Relaxed structures from a DFT study of an O vacancy near the interface of GeO2 on Ge(001)

They can include metastable forms and reference structures, such as a clean host or a free molecule. Learned potentials proposed many of the starting structures, and made any amorphous part.

A periodic cell (Ge124H6O62, charge -2), relaxed in HSE06:
192
Lattice="11.3532 0 0 0 11.3532 0 0.4811 -0.3806 28.5721" pbc="T T T"
O 8.14 2.024 0.048
O 4.927 5.071 0.026
H 4.268 9.345 0.141
O 5.793 0.584 0.609
Ge 4.012 3.796 0.943
O 8.535 8.216 0.876
H 11.13 5.386 1.125
Ge 9.702 9.497 1.337
Ge 0.912 0.674 1.375
Ge 7.158 1.429 1.416
Ge 2.041 7.389 1.382
Ge 10.171 4.311 1.648
Ge 3.796 9.201 1.579
Ge 7.4 7.099 1.714
Ge 3.013 5.438 2.626
Ge 5.703 2.929 2.699
Ge 0.159 8.4 2.663
Ge 2.866 11.202 2.714
Ge 8.555 11.206 2.704
Ge 0.178 2.624 2.764
Ge 5.672 8.333 2.906
Ge 8.671 5.558 3.078
Ge 4.411 1.279 4.07
Ge 1.52 4.17 4.143
Ge 10.005 1.274 4.154
Ge 4.303 6.825 4.242
Ge 1.494 9.82 4.21
Ge 7.135 9.847 4.189
Ge 7.153 4.098 4.298
Ge 10.165 7.04 4.264
Ge 2.969 2.708 5.504
Ge 8.619 2.668 5.627
Ge 0.165 5.553 5.648
Ge 2.912 8.351 5.596
Ge 8.628 8.445 5.579
Ge 11.409 11.222 5.606
Ge 5.769 11.274 5.612
Ge 5.756 5.518 5.697
Ge 1.528 1.316 6.951
Ge 10.051 4.127 7.011
Ge 7.215 7 6.998
Ge 4.352 9.806 6.988
Ge 7.205 1.28 7.065
Ge 4.338 4.074 7.057
Ge 1.547 6.958 7.085
Ge 10.017 9.825 7.061
Ge 2.932 -0.108 8.379
Ge 11.493 2.718 8.418
Ge 8.627 5.57 8.399
Ge 5.798 8.411 8.42
Ge 5.789 2.697 8.465
Ge 2.963 5.531 8.484
Ge 11.451 8.387 8.45
Ge 8.622 11.237 8.493
Ge 4.341 1.28 9.843
Ge 7.221 4.163 9.826
Ge 1.548 9.82 9.819
Ge 10.084 1.31 9.864
Ge 1.533 4.114 9.891
Ge 4.407 6.976 9.86
Ge 10.026 6.962 9.86
Ge 7.193 9.81 9.892
Ge 8.669 2.781 11.229
Ge 2.984 8.426 11.243
Ge 5.733 -0.129 11.272
Ge 11.513 -0.133 11.257
Ge 2.976 2.702 11.303
Ge 5.811 5.544 11.278
Ge 11.455 5.551 11.271
Ge 8.624 8.383 11.295
Ge 7.169 1.383 12.551
Ge 1.556 6.996 12.62
Ge 1.587 1.24 12.711
Ge 4.389 4.146 12.722
Ge 10.068 4.147 12.731
Ge 7.196 6.96 12.715
Ge 10.097 9.805 12.668
Ge 4.346 9.821 12.757
Ge 8.595 -0.038 13.87
Ge 5.828 2.716 14.119
Ge 11.54 2.678 14.072
Ge 2.936 5.598 14.074
Ge 8.646 5.593 14.14
Ge 5.751 8.363 14.136
Ge 11.561 8.383 14.105
Ge 2.961 -0.128 14.259
Ge 7.291 9.854 15.298
Ge 10.033 1.243 15.355
Ge 1.604 4.106 15.482
Ge 7.237 4.153 15.547
Ge 10.155 6.958 15.527
Ge 4.499 1.258 15.621
Ge 4.25 7.015 15.607
Ge 1.536 9.763 15.713
Ge 9.155 8.937 16.543
Ge 10.869 10.759 16.697
Ge 8.931 2.882 16.772
Ge 6.01 -0.218 16.881
Ge 3.327 3.024 16.893
Ge 11.329 5.269 16.86
Ge 5.624 5.45 16.858
O 10.077 4.103 17.293
Ge 2.946 8.403 17.268
O 4.479 4.244 17.494
H 6.901 0.636 17.783
O 6.392 6.409 18.149
H 0.564 5.667 18.196
O 8.432 8.802 18.167
O 10.784 0.135 18.328
O 8.47 2.171 18.334
O 2.573 2.419 18.376
Ge 4.706 9.722 18.376
O 2.1 7.448 18.578
O 3.982 11.051 19.286
O 10.702 7.497 19.369
O 6.774 3.916 19.571
O 5.535 8.721 19.59
Ge 6.371 7.198 19.709
Ge 9.21 8.386 19.663
O 1.097 9.749 19.675
Ge 8.279 3.039 19.822
Ge 0.981 8.016 19.805
Ge 11.066 10.795 19.89
Ge 2.643 2.923 20.04
O 9.658 4.034 20.176
O 3.883 4.116 20.28
O 1.145 3.722 20.388
O 7.968 7.441 20.417
O 9.713 9.844 20.495
Ge 5.529 4.402 20.715
Ge 4.023 0.218 20.935
O 11.497 0.734 20.934
O 5.627 6.13 20.885
O 2.899 1.538 21.06
O 8.078 1.94 21.157
O 5.64 0.752 21.309
Ge 11.013 3.921 21.266
O 1.303 7.626 21.47
O 3.594 10.227 21.941
O 11.022 5.45 22.043
Ge 6.623 1.931 22.124
O 5.925 3.538 22.18
O 10.748 2.783 22.544
Ge 11.273 1.13 22.618
O 5.746 8.393 22.618
Ge 0.532 6.744 22.782
O 10.077 0.066 23.236
Ge 4.52 9.506 23.229
O 1.329 1.022 23.629
O 3.356 2.962 23.601
O 10.549 7.541 23.611
O 7.05 1.552 23.747
O 1.842 6.277 23.833
O 7.798 6.457 23.759
Ge 6.213 7.213 23.854
H 3.913 3.61 24.041
O 4.776 6.187 24.062
O 5.169 10.862 24.102
O 3.336 8.655 24.186
Ge 2.12 2.247 24.597
Ge 9.343 6.755 24.64
Ge 3.267 6.96 24.615
Ge 6.671 0.134 24.688
O 8.046 10.412 24.669
Ge 9.648 -0.229 24.911
O 0.969 3.486 24.985
O 10.106 5.271 25.152
O 6.183 8.334 25.195
O 10.744 9.905 25.469
H 9.63 1.02 25.769
O 2.912 1.422 25.896
O 8.893 7.777 25.991
Ge 11.252 4.308 26.079
O 6.526 0.701 26.323
O 3.106 6.687 26.319
Ge 7.253 8.098 26.55
O 10.366 3.034 26.88
O 0.543 7.764 26.872
Ge 11.546 9.46 26.938
O 1.735 10.255 26.896
Ge 2.796 0.247 27.175
O 6.613 6.628 27.175
O 0.882 5.14 27.253
O 4.316 10.745 27.323
Ge 1.773 6.658 27.503
O 7.024 9.504 27.54
Ge 6.022 10.958 27.588
O 8.092 4.308 27.744
Ge 9.346 3.223 28.32
O 10.553 9.832 28.316
Ge 6.952 5.458 28.44
O 2.268 1.127 28.558

A periodic cell (Ge248H12O125), relaxed in HSE06:
385
Lattice="11.3532 11.3532 0 -11.3532 11.3532 0 0.4811 -0.3806 28.5721" pbc="T T T"
O -3.202 13.368 0.006
H -7.029 9.308 0.056
H 4.308 9.295 0.072
O -6.457 16.065 0.145
O 5.009 16.191 0.14
O -5.576 11.924 0.553
O 5.821 11.867 0.571
O -2.771 8.238 0.807
O 3.154 14.184 0.849
O -2.796 19.564 0.795
H -0.208 5.465 1.02
H -0.204 16.79 1.026
Ge 2.024 7.405 1.306
Ge -1.587 9.473 1.327
Ge -4.173 12.708 1.33
Ge 7.204 12.7 1.318
Ge 2.025 18.795 1.299
Ge -1.615 20.801 1.341
Ge 1.965 13.004 1.449
Ge -9.088 13.302 1.441
Ge -1.142 4.368 1.538
Ge -7.495 9.198 1.494
Ge 3.848 9.162 1.507
Ge -7.227 15.231 1.535
Ge 4.273 15.383 1.527
Ge -1.18 15.727 1.535
Ge -3.893 7.116 1.662
Ge -3.933 18.445 1.652
Ge 0.259 2.76 2.724
Ge 0.192 8.381 2.674
Ge -8.308 11.243 2.667
Ge -2.76 11.188 2.661
Ge 3.041 11.174 2.721
Ge 8.607 11.191 2.664
Ge 0.182 19.738 2.673
Ge 2.937 5.61 2.774
Ge -5.484 14.126 2.845
Ge 0.163 14.103 2.751
Ge 5.903 14.125 2.832
Ge 2.934 16.995 2.757
Ge -5.618 8.367 2.858
Ge 5.735 8.366 2.864
Ge -2.608 5.584 3.028
Ge -2.626 16.947 3.029
Ge -1.24 1.27 4.053
Ge -9.839 9.913 4.114
Ge -1.29 12.614 4.087
Ge 1.532 4.211 4.232
Ge -4.171 9.862 4.182
Ge 1.512 9.874 4.156
Ge 7.185 9.868 4.18
Ge -6.867 12.587 4.191
Ge 4.484 12.6 4.166
Ge 1.537 15.549 4.189
Ge -4.098 4.158 4.309
Ge 4.402 6.906 4.272
Ge -1.143 7.034 4.279
Ge -4.113 15.515 4.307
Ge 4.396 18.27 4.272
Ge -1.148 18.388 4.277
Ge -8.336 14.081 5.547
Ge 3.013 14.08 5.531
Ge -2.622 2.686 5.58
Ge -8.397 8.443 5.559
Ge 2.958 8.417 5.581
Ge -2.683 8.453 5.575
Ge -11.24 11.262 5.59
Ge 0.101 11.254 5.595
Ge -2.653 14.04 5.597
Ge -2.683 19.81 5.576
Ge 0.191 5.591 5.718
Ge -5.498 11.244 5.687
Ge 5.85 11.253 5.672
Ge -5.543 16.898 5.714
Ge 0.194 16.93 5.692
Ge 5.812 16.898 5.703
Ge -1.256 4.131 7.04
Ge -4.086 7.019 7.011
Ge -6.959 9.813 7.026
Ge -1.296 9.846 7.045
Ge 4.397 9.815 7.02
Ge 10.064 9.852 7.038
Ge -9.786 12.686 6.972
Ge 1.563 12.685 6.962
Ge 7.3 12.665 7.045
Ge -1.258 15.484 7.032
Ge -4.085 18.374 7.013
Ge 1.607 7.011 7.088
Ge -4.065 12.663 7.065
Ge -6.96 15.457 7.071
Ge 4.392 15.458 7.056
Ge 1.606 18.369 7.058
Ge -2.689 5.579 8.417
Ge -5.515 8.409 8.447
Ge 5.84 8.413 8.447
Ge -8.381 11.261 8.402
Ge 2.971 11.262 8.394
Ge 0.177 14.079 8.444
Ge -2.686 16.934 8.415
Ge 0.14 19.767 8.443
Ge 0.179 2.726 8.451
Ge 3.007 5.562 8.493
Ge 0.137 8.417 8.454
Ge -2.677 11.252 8.505
Ge 8.678 11.254 8.498
Ge -5.508 14.068 8.469
Ge 5.851 14.068 8.451
Ge 3.006 16.922 8.475
Ge -4.1 4.178 9.839
Ge -9.773 9.835 9.83
Ge 1.581 9.841 9.831
Ge -6.964 12.653 9.847
Ge 4.394 12.655 9.833
Ge -4.096 15.532 9.842
Ge -1.23 1.318 9.889
Ge 1.575 4.138 9.899
Ge -6.909 6.983 9.88
Ge -1.283 6.98 9.861
Ge 4.447 6.987 9.884
Ge -4.119 9.827 9.897
Ge 7.238 9.83 9.894
Ge -1.229 12.671 9.889
Ge 1.575 15.495 9.886
Ge -1.28 18.334 9.857
Ge -2.66 2.79 11.248
Ge -2.657 14.142 11.249
Ge 0.193 -0.13 11.283
Ge 3.015 2.715 11.311
Ge 0.137 5.569 11.284
Ge 5.844 5.55 11.302
Ge -8.341 8.437 11.257
Ge -2.693 8.393 11.303
Ge 3.011 8.44 11.257
Ge 8.662 8.394 11.3
Ge -5.581 11.241 11.284
Ge 0.194 11.226 11.285
Ge 5.772 11.243 11.278
Ge 3.018 14.072 11.299
Ge 0.14 16.921 11.28
Ge 5.841 16.901 11.3
Ge 1.588 7.006 12.633
Ge -4.153 12.745 12.574
Ge 7.197 12.746 12.571
Ge 1.59 18.357 12.632
Ge 1.624 1.252 12.72
Ge 4.423 4.148 12.739
Ge -1.258 4.163 12.74
Ge -4.124 6.971 12.725
Ge 7.233 6.973 12.722
Ge -1.221 9.802 12.687
Ge 10.131 9.802 12.687
Ge 1.629 12.609 12.715
Ge -1.253 15.515 12.738
Ge 4.421 15.5 12.736
Ge -6.979 9.837 12.762
Ge 4.375 9.84 12.759
Ge -2.726 11.318 13.886
Ge 8.622 11.318 13.883
Ge 0.214 2.688 14.079
Ge 2.962 5.604 14.088
Ge -5.58 8.371 14.144
Ge 0.233 8.378 14.126
Ge 5.772 8.372 14.139
Ge 0.22 14.042 14.079
Ge -5.502 14.067 14.145
Ge 5.849 14.067 14.145
Ge 2.965 16.956 14.088
Ge 0.235 19.73 14.123
Ge -2.686 5.6 14.159
Ge -2.683 16.953 14.153
Ge -8.365 11.236 14.278
Ge 2.989 11.239 14.275
Ge -4.05 9.867 15.306
Ge 7.299 9.867 15.304
Ge -1.29 12.61 15.366
Ge 10.056 12.61 15.364
Ge 1.614 4.125 15.489
Ge 1.617 15.478 15.49
Ge -1.185 18.32 15.545
Ge -4.1 4.162 15.561
Ge -1.186 6.969 15.551
Ge 4.266 7.032 15.613
Ge -6.84 12.62 15.65
Ge 4.514 12.621 15.65
Ge -4.099 15.518 15.557
Ge 4.267 18.381 15.617
Ge 1.549 9.776 15.717
Ge 1.549 21.125 15.718
Ge 9.156 8.947 16.551
Ge -2.194 8.952 16.56
Ge -0.466 10.777 16.72
Ge 10.882 10.772 16.705
Ge -2.412 2.883 16.787
Ge -2.407 14.243 16.779
Ge 3.325 3.042 16.912
Ge -0.016 5.27 16.885
Ge 5.635 5.461 16.87
Ge -5.329 11.134 16.898
Ge 6.023 11.134 16.899
Ge 3.327 14.395 16.914
Ge -0.013 16.628 16.882
Ge 5.637 16.811 16.875
O -1.263 4.098 17.308
Ge 2.945 8.403 17.277
O -1.26 15.457 17.307
Ge 2.943 19.75 17.281
O 4.488 4.256 17.497
O 4.488 15.609 17.503
H -4.436 11.982 17.803
H 6.92 11.982 17.799
H 0.581 5.644 18.222
O -4.952 6.404 18.172
O 6.393 6.411 18.168
O -2.93 8.803 18.173
O 8.421 8.796 18.164
H 0.587 17.007 18.217
O 10.824 11.493 18.335
O -2.885 13.513 18.322
O 8.459 13.509 18.33
O 2.536 2.465 18.384
Ge -6.646 9.714 18.381
Ge 4.702 9.723 18.387
O -0.511 11.493 18.352
O 2.539 13.818 18.388
O 2.091 7.434 18.566
O 2.094 18.788 18.58
O -0.665 7.493 19.348
O -7.379 11.056 19.267
O 3.971 11.067 19.271
O -0.667 18.843 19.347
O -5.828 8.717 19.602
O 5.519 8.721 19.605
O 6.752 15.245 19.572
O -4.593 15.252 19.561
Ge -4.979 7.203 19.728
Ge 6.367 7.205 19.725
Ge -2.146 8.392 19.668
O 1.115 9.716 19.706
Ge -2.15 19.74 19.661
O 1.105 21.076 19.686
Ge 0.969 7.984 19.802
Ge -3.093 14.366 19.818
Ge 8.252 14.36 19.83
Ge 0.963 19.345 19.806
Ge -0.257 10.779 19.913
Ge 11.082 10.78 19.893
Ge 2.623 2.946 20.056
Ge 2.622 14.309 20.056
O -1.707 3.975 20.187
O -1.705 15.338 20.188
O 3.87 4.137 20.27
O 3.863 15.505 20.281
O -3.385 7.458 20.437
O 7.962 7.457 20.432
O 1.134 3.731 20.467
O -1.63 9.846 20.495
O 9.716 9.844 20.485
O 1.133 15.099 20.459
Ge -5.833 15.753 20.703
Ge 5.515 15.756 20.713
O 0.162 0.709 20.949
O -5.703 6.127 20.912
O 5.643 6.125 20.906
Ge -7.363 11.564 20.918
Ge 3.984 11.576 20.923
O 0.183 12.055 20.976
O -8.462 12.898 21.05
O 2.893 12.918 21.064
O -3.309 13.254 21.14
O 8.033 13.259 21.161
Ge -0.38 3.864 21.308
O -5.746 12.054 21.346
Ge -0.376 15.238 21.307
O 5.602 12.054 21.358
O 1.251 7.544 21.465
O 1.232 18.939 21.48
O -7.824 10.222 21.918
O 3.52 10.231 21.917
O -0.435 5.385 22.109
Ge -4.765 13.269 22.103
Ge 6.574 13.272 22.122
O -0.433 16.763 22.099
O -5.446 14.878 22.163
O 5.887 14.879 22.177
Ge -0.054 1.073 22.637
O -0.652 2.704 22.573
O -5.667 8.393 22.591
O 5.681 8.393 22.595
O -0.632 14.083 22.578
Ge -0.07 12.44 22.655
Ge 0.433 6.709 22.777
Ge 0.425 18.086 22.787
Ge -6.91 9.489 23.201
Ge 4.432 9.487 23.194
O -1.221 11.315 23.261
O 10.199 11.269 23.275
O 3.346 3.061 23.474
O 1.387 1.03 23.615
O -0.903 7.528 23.601
O 3.405 14.25 23.645
O -0.916 18.889 23.625
O -3.643 6.402 23.704
O 1.324 12.368 23.7
O -4.36 12.891 23.737
O -3.656 17.756 23.687
Ge 6.108 7.147 23.769
Ge -5.228 7.157 23.772
O 6.966 12.891 23.757
H 3.912 3.719 23.89
O 1.709 6.26 23.884
O 1.716 17.632 23.874
O 4.662 6.124 23.959
H 3.932 14.948 24.045
O 4.678 17.49 23.962
O 3.244 8.613 24.12
O -6.278 10.812 24.143
O -8.088 8.624 24.155
O 5.062 10.795 24.16
Ge 2.169 2.31 24.503
Ge -2.108 6.702 24.596
Ge 3.187 6.927 24.555
O -3.394 10.375 24.602
O 7.961 10.376 24.56
Ge 6.588 11.446 24.645
Ge -4.756 11.462 24.638
Ge 2.12 13.615 24.624
Ge -2.134 18.05 24.597
Ge 3.198 18.28 24.557
O 0.98 3.504 24.92
Ge -1.792 11.065 24.896
Ge 9.553 11.073 24.889
O 1.007 14.905 24.965
O -1.301 5.239 25.113
O -1.329 16.575 25.084
O -5.298 8.21 25.175
O 6.03 8.173 25.191
O -0.886 9.77 25.608
O 10.412 9.793 25.686
H -1.808 12.332 25.726
H 9.511 12.366 25.68
O -8.314 12.922 25.822
Ge -0.117 4.298 25.991
O -2.614 7.605 26.017
O 2.833 12.877 26.033
Ge -0.139 15.682 26.002
O -2.658 18.902 26.044
O 3.082 6.686 26.282
O -4.891 12.015 26.289
O 6.465 11.97 26.304
O 3.1 17.988 26.277
Ge -4.245 7.993 26.529
O 1.691 10.227 26.466
O -9.771 10.544 26.532
Ge 7.06 7.928 26.559
O -0.982 3.011 26.808
O -1.002 14.394 26.82
O 0.495 7.748 26.945
Ge 0.193 9.455 26.91
O 0.643 19.246 26.887
Ge 0.208 20.918 26.945
Ge -8.58 11.694 27.016
Ge 2.677 11.509 27.081
O 0.856 5.108 27.205
O 0.761 16.569 27.217
O 6.337 6.54 27.323
O -4.944 6.6 27.295
Ge 1.746 6.616 27.436
O -7.138 10.778 27.396
Ge 1.763 18.011 27.431
O -4.439 9.439 27.49
O 6.878 9.384 27.504
O 4.21 10.761 27.451
Ge -5.396 10.917 27.533
Ge 5.949 10.885 27.555
O -3.239 4.335 27.692
O -3.329 15.633 27.717
Ge -1.99 3.223 28.234
Ge -2.027 14.574 28.238
O -0.504 9.912 28.448
O -9.211 12.536 28.401
Ge -4.403 5.407 28.453
O 1.807 12 28.511
Ge -4.519 16.676 28.486
O -0.464 21.287 28.515
O 8.624 13.007 28.559
